Relaxed structures from a DFT study of interstitial N at the coherent twin boundary on (10-12) in Ru (P63/mmc)

They can include metastable forms and reference structures, such as a clean host or a free molecule. Learned potentials proposed many of the starting structures, and made any amorphous part.

A guest at one site (NRu264), relaxed in r2SCAN:
265
Lattice="8.1128 -6.3332 0 8.1128 6.3332 0 0 0 34.8499" pbc="T T T"
Ru 2.704 -0.396 0.445
Ru 5.407 -0.395 0.445
Ru 8.111 -0.392 0.446
Ru 10.817 -0.395 0.444
Ru 13.523 -0.392 0.446
Ru 8.114 5.938 0.445
Ru 5.41 -4.143 0.961
Ru 8.112 -4.145 0.962
Ru 10.817 -4.144 0.956
Ru 5.41 2.188 0.962
Ru 8.112 2.19 0.961
Ru 10.817 2.191 0.962
Ru 4.057 -2.132 2.005
Ru 6.759 -2.135 2
Ru 9.461 -2.133 1.991
Ru 12.173 -2.133 1.991
Ru 6.763 4.199 2
Ru 9.464 4.201 2.005
Ru 1.349 0.459 2.548
Ru 4.06 0.459 2.548
Ru 6.758 0.464 2.544
Ru 9.462 0.463 2.538
Ru 12.172 0.463 2.538
Ru 14.877 0.464 2.544
Ru 5.413 -3.851 3.596
Ru 8.108 -3.858 3.594
Ru 10.817 -3.865 3.574
Ru 5.413 2.475 3.594
Ru 8.108 2.482 3.596
Ru 10.817 2.48 3.595
Ru 2.704 -1.27 4.099
Ru 5.411 -1.267 4.099
Ru 8.112 -1.267 4.09
Ru 10.817 -1.263 4.055
Ru 13.523 -1.267 4.09
Ru 8.111 5.066 4.099
Ru 1.35 0.717 5.185
Ru 4.058 0.717 5.185
Ru 6.764 0.718 5.181
Ru 9.461 0.73 5.169
Ru 12.173 0.73 5.169
Ru 14.871 0.718 5.181
Ru 9.441 -3.04 5.634
Ru 12.194 -3.04 5.634
Ru 4.06 -3.031 5.703
Ru 6.769 -3.035 5.706
Ru 6.753 3.298 5.706
Ru 9.462 3.302 5.703
Ru 10.817 -0.96 6.605
Ru 2.704 -1.066 6.671
Ru 5.407 -1.04 6.687
Ru 8.102 -1.025 6.676
Ru 13.532 -1.025 6.676
Ru 8.115 5.293 6.687
Ru 8.095 -4.651 7.323
Ru 2.704 1.693 7.285
Ru 5.426 1.682 7.323
Ru 8.109 1.713 7.332
Ru 10.817 1.694 7.316
Ru 13.525 1.713 7.332
N 10.817 -2.685 7.603
Ru 6.766 -2.757 8.647
Ru 4.056 -2.738 8.642
Ru 6.775 -0.166 8.644
Ru 14.859 -0.166 8.644
Ru 1.373 -0.15 8.628
Ru 4.036 -0.15 8.628
Ru 9.449 -0.136 8.634
Ru 12.185 -0.136 8.634
Ru 6.755 3.576 8.647
Ru 9.466 3.596 8.642
Ru 9.378 -2.73 8.915
Ru 12.256 -2.73 8.915
Ru 10.817 1.696 9.949
Ru 8.09 -4.694 9.988
Ru 2.704 1.602 10.033
Ru 5.431 1.64 9.988
Ru 8.12 1.69 9.955
Ru 13.515 1.69 9.955
Ru 2.704 -1.042 10.596
Ru 5.405 -1.043 10.597
Ru 8.121 -1.022 10.614
Ru 10.817 -1.006 10.606
Ru 13.513 -1.022 10.614
Ru 8.117 5.29 10.597
Ru 4.057 -3.032 11.566
Ru 6.761 -3.033 11.574
Ru 9.463 -3.024 11.578
Ru 12.171 -3.024 11.578
Ru 6.76 3.3 11.574
Ru 9.465 3.302 11.566
Ru 1.347 0.711 12.122
Ru 4.062 0.711 12.122
Ru 6.755 0.726 12.112
Ru 9.463 0.727 12.106
Ru 12.172 0.727 12.106
Ru 14.879 0.726 12.112
Ru 2.704 -1.281 13.189
Ru 5.412 -1.274 13.181
Ru 8.114 -1.272 13.181
Ru 10.817 -1.276 13.184
Ru 13.52 -1.272 13.181
Ru 8.11 5.059 13.181
Ru 5.409 -3.861 13.677
Ru 8.11 -3.862 13.68
Ru 10.817 -3.869 13.696
Ru 5.411 2.471 13.68
Ru 8.113 2.472 13.677
Ru 10.817 2.474 13.674
Ru 1.35 0.454 14.737
Ru 4.058 0.454 14.737
Ru 6.763 0.452 14.739
Ru 9.465 0.455 14.733
Ru 12.17 0.455 14.733
Ru 14.871 0.452 14.739
Ru 4.056 -2.138 15.273
Ru 6.761 -2.137 15.274
Ru 9.466 -2.141 15.275
Ru 12.168 -2.141 15.275
Ru 6.761 4.196 15.274
Ru 9.465 4.195 15.273
Ru 10.817 -4.15 16.317
Ru 5.409 -4.147 16.31
Ru 8.113 -4.147 16.312
Ru 5.409 2.186 16.312
Ru 8.113 2.186 16.31
Ru 10.817 2.182 16.315
Ru 2.704 -0.4 16.832
Ru 5.41 -0.399 16.831
Ru 8.114 -0.399 16.831
Ru 10.817 -0.397 16.828
Ru 13.521 -0.399 16.831
Ru 8.112 5.934 16.831
Ru 4.057 -2.416 17.892
Ru 6.76 -2.419 17.895
Ru 9.465 -2.418 17.894
Ru 12.169 -2.418 17.894
Ru 6.761 3.914 17.895
Ru 9.465 3.917 17.892
Ru 6.76 -5.002 18.414
Ru 9.465 -5.003 18.415
Ru 4.057 1.331 18.415
Ru 6.762 1.331 18.414
Ru 9.465 1.331 18.414
Ru 12.169 1.331 18.414
Ru 2.704 -0.677 19.452
Ru 5.409 -0.678 19.452
Ru 8.113 -0.677 19.451
Ru 10.817 -0.677 19.451
Ru 13.522 -0.677 19.451
Ru 8.113 5.656 19.452
Ru 5.409 -3.27 19.99
Ru 8.113 -3.271 19.991
Ru 10.817 -3.27 19.99
Ru 5.408 3.062 19.991
Ru 8.113 3.063 19.99
Ru 10.817 3.063 19.99
Ru 1.352 1.045 21.047
Ru 4.057 1.045 21.047
Ru 6.761 1.045 21.046
Ru 9.465 1.045 21.045
Ru 12.169 1.045 21.045
Ru 14.874 1.045 21.046
Ru 4.057 -1.544 21.54
Ru 6.761 -1.544 21.54
Ru 9.465 -1.544 21.54
Ru 12.169 -1.544 21.54
Ru 6.761 4.789 21.54
Ru 9.465 4.789 21.54
Ru 5.409 -3.534 22.618
Ru 8.113 -3.534 22.618
Ru 10.817 -3.534 22.618
Ru 5.409 2.799 22.618
Ru 8.113 2.8 22.618
Ru 10.817 2.799 22.617
Ru 8.113 -6.115 23.15
Ru 2.704 0.218 23.149
Ru 5.409 0.218 23.15
Ru 8.113 0.219 23.148
Ru 10.817 0.218 23.149
Ru 13.521 0.219 23.148
Ru 4.056 -1.778 24.116
Ru 6.761 -1.778 24.116
Ru 9.465 -1.778 24.116
Ru 12.17 -1.778 24.116
Ru 6.76 4.555 24.116
Ru 9.465 4.555 24.116
Ru 6.76 -4.508 24.755
Ru 9.465 -4.508 24.755
Ru 4.056 1.825 24.755
Ru 6.761 1.825 24.755
Ru 9.465 1.825 24.754
Ru 12.169 1.825 24.754
Ru 5.409 -2.656 26.063
Ru 8.113 -2.656 26.063
Ru 10.817 -2.656 26.063
Ru 2.704 -0.067 26.063
Ru 5.409 -0.067 26.061
Ru 8.113 -0.067 26.063
Ru 10.817 -0.068 26.062
Ru 13.522 -0.067 26.063
Ru 5.409 3.677 26.063
Ru 8.113 3.677 26.063
Ru 10.817 3.677 26.063
Ru 8.113 6.266 26.061
Ru 6.761 -4.507 27.37
Ru 9.465 -4.508 27.37
Ru 4.057 1.825 27.37
Ru 6.761 1.826 27.37
Ru 9.465 1.826 27.37
Ru 12.169 1.826 27.37
Ru 4.056 -1.776 28.01
Ru 6.76 -1.776 28.01
Ru 9.465 -1.775 28.009
Ru 12.17 -1.775 28.009
Ru 6.761 4.557 28.01
Ru 9.465 4.557 28.01
Ru 8.113 -6.112 28.977
Ru 2.704 0.221 28.976
Ru 5.409 0.221 28.977
Ru 8.113 0.22 28.976
Ru 10.817 0.22 28.977
Ru 13.521 0.22 28.976
Ru 5.409 -3.531 29.508
Ru 8.113 -3.531 29.507
Ru 10.817 -3.531 29.506
Ru 5.409 2.802 29.507
Ru 8.113 2.802 29.508
Ru 10.817 2.801 29.508
Ru 4.057 -1.541 30.586
Ru 6.761 -1.541 30.585
Ru 9.465 -1.541 30.585
Ru 12.169 -1.541 30.585
Ru 6.761 4.792 30.585
Ru 9.465 4.792 30.586
Ru 1.352 1.048 31.078
Ru 4.057 1.048 31.078
Ru 6.761 1.048 31.079
Ru 9.465 1.048 31.079
Ru 12.169 1.048 31.079
Ru 14.873 1.048 31.079
Ru 5.409 -3.266 32.135
Ru 8.114 -3.267 32.134
Ru 10.817 -3.268 32.133
Ru 5.408 3.066 32.134
Ru 8.112 3.067 32.135
Ru 10.817 3.068 32.136
Ru 2.704 -0.673 32.674
Ru 5.409 -0.673 32.674
Ru 8.113 -0.673 32.674
Ru 10.817 -0.672 32.675
Ru 13.522 -0.673 32.674
Ru 8.113 5.66 32.674
Ru 6.762 -4.997 33.711
Ru 9.465 -4.999 33.709
Ru 4.057 1.334 33.709
Ru 6.76 1.337 33.711
Ru 9.464 1.338 33.712
Ru 12.17 1.338 33.712
Ru 4.056 -2.412 34.231
Ru 6.762 -2.412 34.23
Ru 9.465 -2.413 34.227
Ru 12.169 -2.413 34.227
Ru 6.76 3.921 34.23
Ru 9.465 3.921 34.231

A guest at one site (NRu264), relaxed in r2SCAN:
265
Lattice="8.1128 -6.3332 0 8.1128 6.3332 0 0 0 34.8499" pbc="T T T"
Ru 2.704 -0.396 0.449
Ru 5.409 -0.395 0.449
Ru 8.113 -0.396 0.449
Ru 10.817 -0.395 0.449
Ru 13.522 -0.396 0.449
Ru 8.113 5.936 0.448
Ru 5.408 -4.146 0.967
Ru 8.113 -4.147 0.966
Ru 10.818 -4.146 0.967
Ru 5.41 2.188 0.966
Ru 8.113 2.188 0.965
Ru 10.816 2.188 0.966
Ru 4.054 -2.138 2.004
Ru 6.759 -2.138 1.998
Ru 9.467 -2.138 1.998
Ru 12.172 -2.138 2.004
Ru 6.76 4.196 2.006
Ru 9.466 4.196 2.006
Ru 1.35 0.458 2.546
Ru 4.055 0.457 2.542
Ru 6.762 0.458 2.545
Ru 9.464 0.458 2.545
Ru 12.171 0.457 2.542
Ru 14.876 0.458 2.546
Ru 5.412 -3.86 3.6
Ru 8.113 -3.855 3.605
Ru 10.814 -3.86 3.6
Ru 5.406 2.481 3.598
Ru 8.113 2.479 3.601
Ru 10.82 2.481 3.598
Ru 2.704 -1.269 4.1
Ru 5.406 -1.273 4.087
Ru 8.113 -1.274 4.089
Ru 10.82 -1.273 4.087
Ru 13.522 -1.269 4.1
Ru 8.113 5.065 4.096
Ru 1.357 0.723 5.178
Ru 4.061 0.72 5.165
Ru 6.765 0.718 5.174
Ru 9.461 0.718 5.174
Ru 12.165 0.72 5.165
Ru 14.869 0.723 5.178
Ru 4.062 -3.03 5.697
Ru 6.758 -3.034 5.703
Ru 9.468 -3.034 5.703
Ru 12.164 -3.03 5.697
Ru 6.759 3.301 5.711
Ru 9.467 3.301 5.711
Ru 5.379 -1.03 6.644
Ru 8.113 -0.955 6.629
Ru 10.847 -1.03 6.644
Ru 2.701 -1.04 6.69
Ru 13.525 -1.04 6.69
Ru 8.113 5.295 6.675
Ru 8.113 -4.677 7.3
Ru 2.709 1.657 7.314
Ru 5.411 1.703 7.331
Ru 8.113 1.709 7.322
Ru 10.816 1.703 7.331
Ru 13.517 1.657 7.314
Ru 4.053 -2.769 8.64
Ru 6.624 -2.842 8.64
Ru 9.602 -2.842 8.64
Ru 12.173 -2.769 8.64
N 8.113 -1.542 8.64
Ru 1.323 -0.173 8.64
Ru 4.085 -0.169 8.64
Ru 12.141 -0.169 8.64
Ru 14.903 -0.173 8.64
Ru 6.644 -0.137 8.64
Ru 9.582 -0.137 8.64
Ru 6.766 3.587 8.64
Ru 9.46 3.587 8.64
Ru 5.411 1.703 9.948
Ru 10.816 1.703 9.948
Ru 8.113 -4.677 9.98
Ru 2.709 1.657 9.965
Ru 8.113 1.709 9.958
Ru 13.517 1.657 9.965
Ru 2.701 -1.04 10.589
Ru 5.379 -1.03 10.636
Ru 10.847 -1.03 10.636
Ru 13.525 -1.04 10.589
Ru 8.113 5.295 10.605
Ru 8.113 -0.955 10.65
Ru 4.062 -3.03 11.583
Ru 6.758 -3.034 11.576
Ru 9.468 -3.034 11.576
Ru 12.164 -3.03 11.583
Ru 6.759 3.301 11.568
Ru 9.467 3.301 11.568
Ru 1.357 0.723 12.101
Ru 4.061 0.72 12.114
Ru 6.765 0.718 12.105
Ru 9.461 0.718 12.105
Ru 12.165 0.72 12.114
Ru 14.869 0.723 12.101
Ru 2.704 -1.269 13.179
Ru 5.406 -1.273 13.192
Ru 8.113 -1.274 13.19
Ru 10.82 -1.273 13.192
Ru 13.522 -1.269 13.179
Ru 8.113 5.065 13.184
Ru 5.412 -3.86 13.679
Ru 8.113 -3.855 13.674
Ru 10.814 -3.86 13.679
Ru 5.406 2.481 13.681
Ru 8.113 2.479 13.678
Ru 10.82 2.481 13.681
Ru 1.35 0.458 14.733
Ru 4.055 0.457 14.738
Ru 6.762 0.458 14.735
Ru 9.464 0.458 14.735
Ru 12.171 0.457 14.738
Ru 14.876 0.458 14.733
Ru 4.054 -2.138 15.275
Ru 6.759 -2.138 15.281
Ru 9.467 -2.138 15.281
Ru 12.172 -2.138 15.275
Ru 6.76 4.196 15.273
Ru 9.466 4.196 15.273
Ru 5.408 -4.146 16.312
Ru 8.113 -4.147 16.313
Ru 10.818 -4.146 16.312
Ru 5.41 2.188 16.313
Ru 8.113 2.188 16.314
Ru 10.816 2.188 16.313
Ru 2.704 -0.396 16.831
Ru 5.409 -0.395 16.83
Ru 8.113 -0.396 16.831
Ru 10.817 -0.395 16.83
Ru 13.522 -0.396 16.831
Ru 8.113 5.936 16.831
Ru 4.057 -2.415 17.896
Ru 6.761 -2.416 17.897
Ru 9.465 -2.416 17.897
Ru 12.169 -2.415 17.896
Ru 6.761 3.919 17.894
Ru 9.465 3.919 17.894
Ru 6.761 -5.001 18.415
Ru 9.465 -5.001 18.415
Ru 4.056 1.333 18.415
Ru 6.761 1.334 18.414
Ru 9.465 1.334 18.414
Ru 12.17 1.333 18.415
Ru 2.705 -0.675 19.451
Ru 5.409 -0.675 19.451
Ru 8.113 -0.676 19.452
Ru 10.817 -0.675 19.451
Ru 13.521 -0.675 19.451
Ru 8.113 5.658 19.451
Ru 5.409 -3.269 19.991
Ru 8.113 -3.269 19.993
Ru 10.817 -3.269 19.991
Ru 5.409 3.065 19.991
Ru 8.113 3.065 19.99
Ru 10.817 3.065 19.991
Ru 1.352 1.047 21.048
Ru 4.057 1.046 21.047
Ru 6.761 1.046 21.048
Ru 9.465 1.046 21.048
Ru 12.169 1.046 21.047
Ru 14.874 1.047 21.048
Ru 4.057 -1.543 21.541
Ru 6.761 -1.544 21.541
Ru 9.465 -1.544 21.541
Ru 12.17 -1.543 21.541
Ru 6.761 4.79 21.541
Ru 9.465 4.79 21.541
Ru 5.409 -3.533 22.619
Ru 8.113 -3.533 22.62
Ru 10.817 -3.533 22.619
Ru 5.409 2.8 22.619
Ru 8.113 2.8 22.619
Ru 10.818 2.8 22.619
Ru 2.705 0.219 23.15
Ru 5.409 0.219 23.15
Ru 8.113 0.219 23.15
Ru 10.817 0.219 23.15
Ru 13.521 0.219 23.15
Ru 8.113 -6.114 23.151
Ru 4.057 -1.778 24.117
Ru 6.761 -1.778 24.117
Ru 9.465 -1.778 24.117
Ru 12.169 -1.778 24.117
Ru 6.761 4.555 24.117
Ru 9.465 4.555 24.117
Ru 6.761 -4.509 24.757
Ru 9.465 -4.509 24.757
Ru 4.056 1.825 24.757
Ru 6.761 1.825 24.757
Ru 9.465 1.825 24.757
Ru 12.17 1.825 24.757
Ru 5.409 -2.657 26.065
Ru 8.113 -2.658 26.065
Ru 10.817 -2.657 26.065
Ru 2.705 -0.068 26.065
Ru 5.409 -0.068 26.065
Ru 8.113 -0.068 26.065
Ru 10.817 -0.068 26.065
Ru 13.521 -0.068 26.065
Ru 5.409 3.676 26.065
Ru 8.113 3.677 26.065
Ru 10.818 3.676 26.065
Ru 8.113 6.265 26.065
Ru 6.761 -4.509 27.373
Ru 9.465 -4.509 27.373
Ru 4.056 1.825 27.373
Ru 6.761 1.825 27.373
Ru 9.465 1.825 27.373
Ru 12.17 1.825 27.373
Ru 4.057 -1.778 28.012
Ru 6.761 -1.778 28.012
Ru 9.465 -1.778 28.012
Ru 12.169 -1.778 28.012
Ru 6.761 4.555 28.012
Ru 9.465 4.555 28.012
Ru 8.113 -6.114 28.979
Ru 2.705 0.219 28.98
Ru 5.409 0.219 28.979
Ru 8.113 0.219 28.979
Ru 10.817 0.219 28.979
Ru 13.521 0.219 28.98
Ru 5.409 -3.533 29.51
Ru 8.113 -3.533 29.51
Ru 10.817 -3.533 29.51
Ru 5.409 2.8 29.51
Ru 8.113 2.8 29.51
Ru 10.818 2.8 29.51
Ru 4.057 -1.543 30.588
Ru 6.761 -1.544 30.588
Ru 9.465 -1.544 30.588
Ru 12.17 -1.543 30.588
Ru 6.761 4.79 30.589
Ru 9.465 4.79 30.589
Ru 1.352 1.047 31.082
Ru 4.057 1.046 31.082
Ru 6.761 1.046 31.082
Ru 9.465 1.046 31.082
Ru 12.169 1.046 31.082
Ru 14.874 1.047 31.082
Ru 5.409 -3.269 32.138
Ru 8.113 -3.269 32.136
Ru 10.817 -3.269 32.138
Ru 5.409 3.065 32.138
Ru 8.113 3.065 32.139
Ru 10.817 3.065 32.138
Ru 2.705 -0.675 32.679
Ru 5.409 -0.675 32.678
Ru 8.113 -0.676 32.677
Ru 10.817 -0.675 32.678
Ru 13.521 -0.675 32.679
Ru 8.113 5.658 32.678
Ru 6.761 -5.001 33.714
Ru 9.465 -5.001 33.714
Ru 4.056 1.333 33.715
Ru 6.761 1.334 33.715
Ru 9.465 1.334 33.715
Ru 12.17 1.333 33.715
Ru 4.057 -2.415 34.233
Ru 6.761 -2.416 34.232
Ru 9.465 -2.416 34.232
Ru 12.169 -2.415 34.233
Ru 6.761 3.919 34.235
Ru 9.465 3.919 34.235

A guest at one site (NRu264), relaxed in r2SCAN:
265
Lattice="8.1128 -6.3332 0 8.1128 6.3332 0 0 0 34.8499" pbc="T T T"
Ru 2.706 -0.406 0.436
Ru 5.412 -0.405 0.437
Ru 8.113 -0.403 0.444
Ru 10.818 -0.403 0.444
Ru 13.518 -0.405 0.437
Ru 8.112 5.928 0.436
Ru 5.409 -4.153 0.96
Ru 8.113 -4.155 0.951
Ru 10.817 -4.155 0.951
Ru 5.409 2.18 0.96
Ru 8.114 2.18 0.961
Ru 10.817 2.18 0.961
Ru 4.059 -2.145 1.999
Ru 6.759 -2.143 1.994
Ru 9.465 -2.15 1.991
Ru 12.171 -2.143 1.994
Ru 6.759 4.188 1.999
Ru 9.465 4.18 1.991
Ru 1.352 0.45 2.525
Ru 4.061 0.435 2.52
Ru 9.465 0.449 2.538
Ru 14.869 0.435 2.52
Ru 6.758 0.453 2.536
Ru 12.173 0.453 2.536
Ru 5.408 -3.873 3.586
Ru 8.099 -3.871 3.573
Ru 10.832 -3.871 3.573
Ru 5.41 2.46 3.586
Ru 8.111 2.467 3.598
Ru 10.82 2.467 3.598
Ru 2.711 -1.288 4.083
Ru 5.412 -1.28 4.098
Ru 8.109 -1.278 4.089
Ru 10.821 -1.278 4.089
Ru 13.518 -1.28 4.098
Ru 8.107 5.046 4.083
Ru 1.352 0.682 5.119
Ru 4.073 0.716 5.154
Ru 6.771 0.707 5.181
Ru 9.465 0.713 5.17
Ru 12.16 0.707 5.181
Ru 14.857 0.716 5.154
Ru 9.465 -2.993 5.581
Ru 4.063 -3.037 5.702
Ru 6.747 -3.026 5.687
Ru 12.183 -3.026 5.687
Ru 6.755 3.296 5.702
Ru 9.465 3.291 5.692
Ru 2.706 -1.046 6.68
Ru 5.414 -1.045 6.686
Ru 8.102 -0.998 6.677
Ru 10.828 -0.998 6.677
Ru 13.516 -1.045 6.686
Ru 8.112 5.287 6.68
Ru 8.016 -4.776 7.244
Ru 2.801 1.557 7.244
Ru 5.402 1.708 7.336
Ru 8.12 1.712 7.331
Ru 10.81 1.712 7.331
Ru 13.529 1.708 7.336
N 9.465 -3.528 7.419
Ru 4.062 -2.749 8.649
Ru 1.352 -0.175 8.647
Ru 6.766 -0.137 8.644
Ru 9.465 -0.097 8.647
Ru 12.165 -0.137 8.644
Ru 6.755 3.584 8.649
Ru 9.465 3.583 8.641
Ru 6.745 -2.725 8.668
Ru 12.186 -2.725 8.668
Ru 4.056 -0.17 8.65
Ru 14.874 -0.17 8.65
Ru 9.465 -2.58 9.045
Ru 8.101 -4.678 10.005
Ru 2.717 1.655 10.005
Ru 5.403 1.706 9.959
Ru 8.112 1.716 9.965
Ru 10.818 1.716 9.965
Ru 13.527 1.706 9.959
Ru 2.707 -1.013 10.611
Ru 5.425 -1.017 10.614
Ru 8.114 -0.991 10.623
Ru 10.816 -0.991 10.623
Ru 13.506 -1.017 10.614
Ru 8.11 5.32 10.611
Ru 4.064 -3.006 11.57
Ru 6.764 -3.016 11.58
Ru 9.465 -3.007 11.621
Ru 12.166 -3.016 11.58
Ru 6.754 3.327 11.57
Ru 9.465 3.323 11.574
Ru 1.352 0.742 12.119
Ru 4.058 0.741 12.105
Ru 14.872 0.741 12.105
Ru 6.748 0.757 12.121
Ru 9.465 0.75 12.117
Ru 12.182 0.757 12.121
Ru 2.704 -1.252 13.191
Ru 5.41 -1.249 13.186
Ru 8.111 -1.246 13.192
Ru 10.82 -1.246 13.192
Ru 13.521 -1.249 13.186
Ru 8.113 5.081 13.191
Ru 5.406 -3.84 13.683
Ru 8.108 -3.841 13.696
Ru 10.823 -3.841 13.696
Ru 5.411 2.493 13.683
Ru 8.11 2.497 13.678
Ru 10.82 2.497 13.678
Ru 1.352 0.476 14.741
Ru 4.058 0.47 14.74
Ru 6.76 0.476 14.742
Ru 9.465 0.476 14.739
Ru 12.17 0.476 14.742
Ru 14.872 0.47 14.74
Ru 4.058 -2.119 15.276
Ru 6.76 -2.119 15.28
Ru 9.465 -2.123 15.28
Ru 12.17 -2.119 15.28
Ru 6.76 4.215 15.276
Ru 9.465 4.212 15.281
Ru 5.409 -4.128 16.314
Ru 8.113 -4.13 16.319
Ru 10.817 -4.13 16.319
Ru 5.408 2.205 16.314
Ru 8.113 2.204 16.316
Ru 10.817 2.204 16.316
Ru 2.705 -0.381 16.834
Ru 5.408 -0.38 16.833
Ru 8.113 -0.379 16.833
Ru 10.817 -0.379 16.833
Ru 13.522 -0.38 16.833
Ru 8.113 5.952 16.834
Ru 4.057 -2.401 17.897
Ru 6.761 -2.402 17.898
Ru 9.465 -2.402 17.898
Ru 12.17 -2.402 17.898
Ru 6.761 3.932 17.897
Ru 9.465 3.934 17.895
Ru 6.76 -4.987 18.417
Ru 9.465 -4.988 18.418
Ru 4.057 1.346 18.417
Ru 6.761 1.347 18.415
Ru 9.465 1.345 18.416
Ru 12.169 1.347 18.415
Ru 2.704 -0.663 19.454
Ru 5.409 -0.663 19.453
Ru 8.113 -0.663 19.453
Ru 10.818 -0.663 19.453
Ru 13.521 -0.663 19.453
Ru 8.113 5.67 19.454
Ru 5.409 -3.257 19.992
Ru 8.113 -3.258 19.992
Ru 10.817 -3.258 19.992
Ru 5.409 3.076 19.992
Ru 8.113 3.076 19.991
Ru 10.818 3.076 19.991
Ru 6.761 -5.277 21.048
Ru 1.352 1.056 21.048
Ru 4.057 1.057 21.048
Ru 6.761 1.056 21.048
Ru 9.465 1.057 21.046
Ru 12.17 1.056 21.048
Ru 4.057 -1.534 21.541
Ru 6.761 -1.534 21.541
Ru 9.465 -1.534 21.541
Ru 12.17 -1.534 21.541
Ru 6.761 4.799 21.541
Ru 9.465 4.799 21.541
Ru 5.409 -3.525 22.618
Ru 8.113 -3.524 22.619
Ru 10.817 -3.524 22.619
Ru 5.409 2.809 22.618
Ru 8.113 2.809 22.618
Ru 10.817 2.809 22.618
Ru 8.113 -6.107 23.148
Ru 2.705 0.226 23.148
Ru 5.409 0.227 23.148
Ru 8.113 0.227 23.147
Ru 10.817 0.227 23.147
Ru 13.522 0.227 23.148
Ru 4.057 -1.77 24.116
Ru 6.761 -1.77 24.116
Ru 9.465 -1.769 24.115
Ru 12.169 -1.77 24.116
Ru 6.761 4.563 24.116
Ru 9.465 4.563 24.116
Ru 6.76 -4.505 24.755
Ru 9.465 -4.506 24.756
Ru 4.057 1.828 24.755
Ru 6.761 1.827 24.755
Ru 9.465 1.828 24.755
Ru 12.17 1.827 24.755
Ru 5.408 -2.655 26.059
Ru 8.114 -2.655 26.06
Ru 10.817 -2.655 26.06
Ru 2.704 -0.067 26.062
Ru 5.408 -0.067 26.062
Ru 8.113 -0.067 26.062
Ru 10.817 -0.067 26.062
Ru 13.522 -0.067 26.062
Ru 5.409 3.678 26.059
Ru 8.112 3.678 26.059
Ru 10.818 3.678 26.059
Ru 8.113 6.266 26.062
Ru 6.761 -4.507 27.369
Ru 9.465 -4.508 27.368
Ru 4.057 1.826 27.369
Ru 6.761 1.825 27.369
Ru 9.465 1.826 27.37
Ru 12.17 1.825 27.369
Ru 4.057 -1.78 28.007
Ru 6.761 -1.781 28.007
Ru 9.465 -1.779 28.007
Ru 12.169 -1.781 28.007
Ru 6.761 4.553 28.007
Ru 9.465 4.552 28.006
Ru 8.113 -6.118 28.971
Ru 2.704 0.215 28.971
Ru 5.409 0.216 28.971
Ru 8.113 0.216 28.973
Ru 10.818 0.216 28.973
Ru 13.521 0.216 28.971
Ru 5.409 -3.537 29.504
Ru 8.113 -3.537 29.504
Ru 10.817 -3.537 29.504
Ru 5.409 2.796 29.504
Ru 8.113 2.796 29.505
Ru 10.817 2.796 29.505
Ru 4.057 -1.548 30.581
Ru 6.761 -1.547 30.583
Ru 9.465 -1.548 30.582
Ru 12.17 -1.547 30.583
Ru 6.761 4.785 30.581
Ru 9.465 4.785 30.582
Ru 1.352 1.04 31.072
Ru 4.057 1.042 31.074
Ru 6.761 1.04 31.074
Ru 9.465 1.043 31.076
Ru 12.17 1.04 31.074
Ru 14.874 1.042 31.074
Ru 5.409 -3.275 32.13
Ru 8.113 -3.274 32.13
Ru 10.818 -3.274 32.13
Ru 5.408 3.058 32.13
Ru 8.114 3.059 32.132
Ru 10.817 3.059 32.132
Ru 2.704 -0.683 32.668
Ru 5.409 -0.682 32.67
Ru 8.112 -0.682 32.67
Ru 10.818 -0.682 32.67
Ru 13.521 -0.682 32.67
Ru 8.113 5.651 32.668
Ru 6.76 -5.007 33.704
Ru 9.465 -5.01 33.702
Ru 4.058 1.326 33.704
Ru 6.762 1.328 33.708
Ru 9.465 1.322 33.703
Ru 12.169 1.328 33.708
Ru 4.057 -2.423 34.224
Ru 6.761 -2.423 34.224
Ru 9.465 -2.425 34.225
Ru 12.17 -2.423 34.224
Ru 6.76 3.91 34.224
Ru 9.465 3.914 34.231
